Relaxed crystal structures

FeSc24Se23S24 (P1), relaxed in r2SCAN:
{"group": "P1", "cell": {"a": 11.506, "b": 12.13, "c": 13.083, "alpha": 114.14, "beta": 113.27, "gamma": 82.1}, "sites": [["Sc", "1a", 0.9641, 0.1398, 0.1413], ["Sc", "1a", 0.7802, 0.6185, 0.6082], ["Sc", "1a", 0.7868, 0.2989, 0.6335], ["Sc", "1a", 0.6145, 0.7805, 0.1011], ["Sc", "1a", 0.6156, 0.4675, 0.1168], ["Sc", "1a", 0.4422, 0.9409, 0.585], ["Sc", "1a", 0.4574, 0.6371, 0.6278], ["Sc", "1a", 0.2803, 0.1122, 0.0985], ["Sc", "1a", 0.2932, 0.8049, 0.1396], ["Sc", "1a", 0.1125, 0.2707, 0.5813], ["Sc", "1a", 0.1233, 0.9714, 0.6283], ["Sc", "1a", 0.9474, 0.4491, 0.1031], ["Sc", "1a", 0.202, 0.3894, 0.3786], ["Sc", "1a", 0.0325, 0.8641, 0.8505], ["Sc", "1a", 0.0431, 0.5569, 0.8803], ["Sc", "1a", 0.8738, 0.0248, 0.3463], ["Sc", "1a", 0.8787, 0.7182, 0.379], ["Sc", "1a", 0.6963, 0.1948, 0.8526], ["Sc", "1a", 0.707, 0.8898, 0.8768], ["Sc", "1a", 0.5152, 0.3722, 0.3433], ["Sc", "1a", 0.534, 0.052, 0.3784], ["Sc", "1a", 0.3599, 0.5293, 0.8461], ["Sc", "1a", 0.3693, 0.2204, 0.8746], ["Sc", "1a", 0.212, 0.7115, 0.3484], ["Fe", "1a", 0.8093, 0.3772, 0.4369], ["Se", "1a", 0.9797, 0.3258, 0.3744], ["Se", "1a", 0.5796, 0.6112, 0.8482], ["Se", "1a", 0.8237, 0.4699, 0.8758], ["Se", "1a", 0.4371, 0.7651, 0.3494], ["Se", "1a", 0.6935, 0.5308, 0.3617], ["Se", "1a", 0.2483, 0.9435, 0.8487], ["Se", "1a", 0.4927, 0.8074, 0.8793], ["Se", "1a", 0.1058, 0.1034, 0.355], ["Se", "1a", 0.2892, 0.9577, 0.3652], ["Se", "1a", 0.9113, 0.2741, 0.8498], ["Se", "1a", 0.1541, 0.1369, 0.8757], ["Se", "1a", -0.002, 0.6917, 0.5999], ["Se", "1a", 0.2395, 0.5597, 0.6291], ["Se", "1a", 0.8308, 0.8603, 0.098], ["Se", "1a", 0.0685, 0.7165, 0.1218], ["Se", "1a", 0.6628, 0.027, 0.5941], ["Se", "1a", 0.9024, 0.8844, 0.6243], ["Se", "1a", 0.4992, 0.1998, 0.101], ["Se", "1a", 0.7431, 0.0564, 0.1311], ["Se", "1a", 0.3318, 0.3653, 0.5975], ["Se", "1a", 0.5678, 0.2203, 0.6251], ["Se", "1a", 0.1617, 0.5224, 0.0917], ["Se", "1a", 0.3947, 0.3881, 0.1167], ["S", "1a", 0.7906, 0.3064, 0.0829], ["S", "1a", 0.939, 0.4414, 0.642], ["S", "1a", 0.6253, 0.467, 0.5774], ["S", "1a", 0.7753, 0.6138, 0.1495], ["S", "1a", 0.4595, 0.6357, 0.0775], ["S", "1a", 0.6121, 0.779, 0.6452], ["S", "1a", 0.2937, 0.8039, 0.5782], ["S", "1a", 0.4444, 0.9477, 0.1515], ["S", "1a", 0.1269, 0.9699, 0.0793], ["S", "1a", 0.2775, 0.112, 0.6455], ["S", "1a", 0.9579, 0.1349, 0.5752], ["S", "1a", 0.1108, 0.2813, 0.1495], ["S", "1a", 0.051, 0.5631, 0.3281], ["S", "1a", 0.1973, 0.6991, 0.9028], ["S", "1a", 0.8788, 0.7226, 0.8337], ["S", "1a", 0.0282, 0.8615, 0.3984], ["S", "1a", 0.7129, 0.8883, 0.3301], ["S", "1a", 0.8641, 0.0335, 0.9044], ["S", "1a", 0.5394, 0.0502, 0.8221], ["S", "1a", 0.6977, 0.2056, 0.3974], ["S", "1a", 0.3758, 0.2198, 0.3282], ["S", "1a", 0.524, 0.3606, 0.8914], ["S", "1a", 0.203, 0.3839, 0.8175], ["S", "1a", 0.358, 0.5318, 0.3979]]}

Sc23MoSe24S24 (P1), relaxed in r2SCAN:
{"group": "P1", "cell": {"a": 11.51, "b": 12.288, "c": 13.184, "alpha": 115.45, "beta": 113.56, "gamma": 81.04}, "sites": [["Mo", "1a", 0.9573, 0.149, 0.1299], ["Sc", "1a", 0.7866, 0.6097, 0.6086], ["Sc", "1a", 0.7976, 0.3071, 0.6401], ["Sc", "1a", 0.6157, 0.7759, 0.1094], ["Sc", "1a", 0.6287, 0.4755, 0.1435], ["Sc", "1a", 0.4527, 0.9427, 0.6095], ["Sc", "1a", 0.4645, 0.6411, 0.6424], ["Sc", "1a", 0.282, 0.1101, 0.1073], ["Sc", "1a", 0.2949, 0.809, 0.1444], ["Sc", "1a", 0.1181, 0.2721, 0.6042], ["Sc", "1a", 0.1308, 0.9735, 0.6432], ["Sc", "1a", 0.9534, 0.4457, 0.1068], ["Sc", "1a", 0.2143, 0.3898, 0.3898], ["Sc", "1a", 0.0374, 0.8605, 0.8597], ["Sc", "1a", 0.0481, 0.5566, 0.8907], ["Sc", "1a", 0.8713, 0.0255, 0.3613], ["Sc", "1a", 0.8798, 0.7229, 0.3918], ["Sc", "1a", 0.701, 0.1943, 0.8551], ["Sc", "1a", 0.7176, 0.8927, 0.8936], ["Sc", "1a", 0.5357, 0.3593, 0.3576], ["Sc", "1a", 0.5469, 0.057, 0.391], ["Sc", "1a", 0.3681, 0.526, 0.8581], ["Sc", "1a", 0.3813, 0.2241, 0.8923], ["Sc", "1a", 0.2029, 0.6928, 0.3587], ["Se", "1a", 0.7535, 0.443, 0.3601], ["Se", "1a", 0.9988, 0.299, 0.378], ["Se", "1a", 0.5858, 0.6126, 0.8628], ["Se", "1a", 0.8302, 0.4748, 0.8878], ["Se", "1a", 0.4209, 0.7774, 0.3629], ["Se", "1a", 0.6624, 0.6384, 0.389], ["Se", "1a", 0.2535, 0.9448, 0.8631], ["Se", "1a", 0.4988, 0.8085, 0.8899], ["Se", "1a", 0.0911, 0.109, 0.3733], ["Se", "1a", 0.3298, 0.9724, 0.3894], ["Se", "1a", 0.9191, 0.2793, 0.8604], ["Se", "1a", 0.1628, 0.1394, 0.8875], ["Se", "1a", 0.0032, 0.6936, 0.611], ["Se", "1a", 0.2472, 0.5566, 0.6387], ["Se", "1a", 0.8328, 0.8589, 0.1131], ["Se", "1a", 0.079, 0.7222, 0.1394], ["Se", "1a", 0.6691, 0.0283, 0.6117], ["Se", "1a", 0.9131, 0.8888, 0.6398], ["Se", "1a", 0.5013, 0.1931, 0.1105], ["Se", "1a", 0.7657, 0.0594, 0.1377], ["Se", "1a", 0.3367, 0.3615, 0.6115], ["Se", "1a", 0.5792, 0.2235, 0.637], ["Se", "1a", 0.1713, 0.5277, 0.1107], ["Se", "1a", 0.4125, 0.3882, 0.1384], ["S", "1a", 0.7992, 0.3031, 0.0873], ["S", "1a", 0.9522, 0.4457, 0.6583], ["S", "1a", 0.632, 0.4703, 0.589], ["S", "1a", 0.7833, 0.6132, 0.1605], ["S", "1a", 0.4621, 0.6361, 0.0902], ["S", "1a", 0.6195, 0.7809, 0.6621], ["S", "1a", 0.2985, 0.8032, 0.5902], ["S", "1a", 0.4491, 0.9465, 0.1602], ["S", "1a", 0.125, 0.9759, 0.0923], ["S", "1a", 0.2859, 0.1121, 0.6624], ["S", "1a", 0.9636, 0.1359, 0.5914], ["S", "1a", 0.1176, 0.282, 0.1564], ["S", "1a", 0.0478, 0.5529, 0.3382], ["S", "1a", 0.2018, 0.6989, 0.9127], ["S", "1a", 0.8825, 0.7215, 0.8401], ["S", "1a", 0.0348, 0.8621, 0.412], ["S", "1a", 0.7138, 0.8865, 0.3405], ["S", "1a", 0.8722, 0.0353, 0.9098], ["S", "1a", 0.5507, 0.0546, 0.8407], ["S", "1a", 0.7012, 0.1952, 0.4083], ["S", "1a", 0.3803, 0.2203, 0.3385], ["S", "1a", 0.536, 0.3646, 0.9119], ["S", "1a", 0.2149, 0.3861, 0.8383], ["S", "1a", 0.3688, 0.5303, 0.4107]]}

Sc23MoSe24S24 (P1), relaxed in HSEsol:
{"group": "P1", "cell": {"a": 11.144, "b": 12.12, "c": 13.038, "alpha": 115.76, "beta": 113.75, "gamma": 80.15}, "sites": [["Mo", "1a", 0.9531, 0.1501, 0.1319], ["Sc", "1a", 0.788, 0.608, 0.6052], ["Sc", "1a", 0.7976, 0.3086, 0.6433], ["Sc", "1a", 0.6166, 0.7736, 0.1059], ["Sc", "1a", 0.628, 0.4764, 0.1464], ["Sc", "1a", 0.4541, 0.941, 0.6064], ["Sc", "1a", 0.4643, 0.6421, 0.6446], ["Sc", "1a", 0.2843, 0.1086, 0.1046], ["Sc", "1a", 0.2935, 0.8108, 0.1463], ["Sc", "1a", 0.1203, 0.271, 0.6027], ["Sc", "1a", 0.1306, 0.9746, 0.6455], ["Sc", "1a", 0.953, 0.445, 0.1039], ["Sc", "1a", 0.2128, 0.391, 0.3923], ["Sc", "1a", 0.0384, 0.8593, 0.8568], ["Sc", "1a", 0.0472, 0.5581, 0.8937], ["Sc", "1a", 0.8722, 0.024, 0.3579], ["Sc", "1a", 0.8793, 0.7243, 0.3948], ["Sc", "1a", 0.7018, 0.1936, 0.8518], ["Sc", "1a", 0.7172, 0.8941, 0.8955], ["Sc", "1a", 0.5381, 0.3585, 0.3547], ["Sc", "1a", 0.5466, 0.0586, 0.3935], ["Sc", "1a", 0.3686, 0.5246, 0.8551], ["Sc", "1a", 0.3815, 0.2252, 0.8952], ["Sc", "1a", 0.2035, 0.6909, 0.3558], ["Se", "1a", 0.7674, 0.4426, 0.365], ["Se", "1a", 0.9879, 0.2996, 0.3755], ["Se", "1a", 0.5973, 0.6112, 0.8666], ["Se", "1a", 0.8177, 0.4748, 0.8827], ["Se", "1a", 0.4315, 0.7769, 0.3671], ["Se", "1a", 0.6511, 0.6389, 0.3842], ["Se", "1a", 0.266, 0.9441, 0.867], ["Se", "1a", 0.4873, 0.8085, 0.8848], ["Se", "1a", 0.1015, 0.1071, 0.3734], ["Se", "1a", 0.319, 0.9741, 0.3862], ["Se", "1a", 0.9317, 0.2785, 0.8653], ["Se", "1a", 0.152, 0.1405, 0.8837], ["Se", "1a", 0.0161, 0.6935, 0.6165], ["Se", "1a", 0.2358, 0.5569, 0.6336], ["Se", "1a", 0.8442, 0.8588, 0.1163], ["Se", "1a", 0.0674, 0.7223, 0.1342], ["Se", "1a", 0.6816, 0.0272, 0.6159], ["Se", "1a", 0.9014, 0.8898, 0.6347], ["Se", "1a", 0.517, 0.194, 0.1154], ["Se", "1a", 0.7501, 0.0589, 0.1337], ["Se", "1a", 0.3486, 0.3602, 0.6159], ["Se", "1a", 0.5679, 0.2241, 0.6323], ["Se", "1a", 0.1808, 0.5266, 0.1157], ["Se", "1a", 0.4022, 0.3882, 0.134], ["S", "1a", 0.7959, 0.3044, 0.0866], ["S", "1a", 0.9541, 0.4455, 0.6583], ["S", "1a", 0.6317, 0.4705, 0.5892], ["S", "1a", 0.784, 0.6133, 0.1602], ["S", "1a", 0.4608, 0.6364, 0.0904], ["S", "1a", 0.6209, 0.7803, 0.6611], ["S", "1a", 0.298, 0.8031, 0.5904], ["S", "1a", 0.4505, 0.9462, 0.1596], ["S", "1a", 0.1249, 0.9766, 0.0927], ["S", "1a", 0.2874, 0.1122, 0.6622], ["S", "1a", 0.9637, 0.1359, 0.5912], ["S", "1a", 0.1157, 0.2806, 0.1561], ["S", "1a", 0.0464, 0.5529, 0.3388], ["S", "1a", 0.2028, 0.6984, 0.9118], ["S", "1a", 0.8819, 0.7214, 0.8402], ["S", "1a", 0.0361, 0.8617, 0.4111], ["S", "1a", 0.7134, 0.8868, 0.3404], ["S", "1a", 0.8734, 0.0356, 0.91], ["S", "1a", 0.5505, 0.0547, 0.8408], ["S", "1a", 0.7031, 0.1954, 0.4086], ["S", "1a", 0.3802, 0.2208, 0.3381], ["S", "1a", 0.5365, 0.3648, 0.911], ["S", "1a", 0.2142, 0.3863, 0.8393], ["S", "1a", 0.3698, 0.5297, 0.41]]}
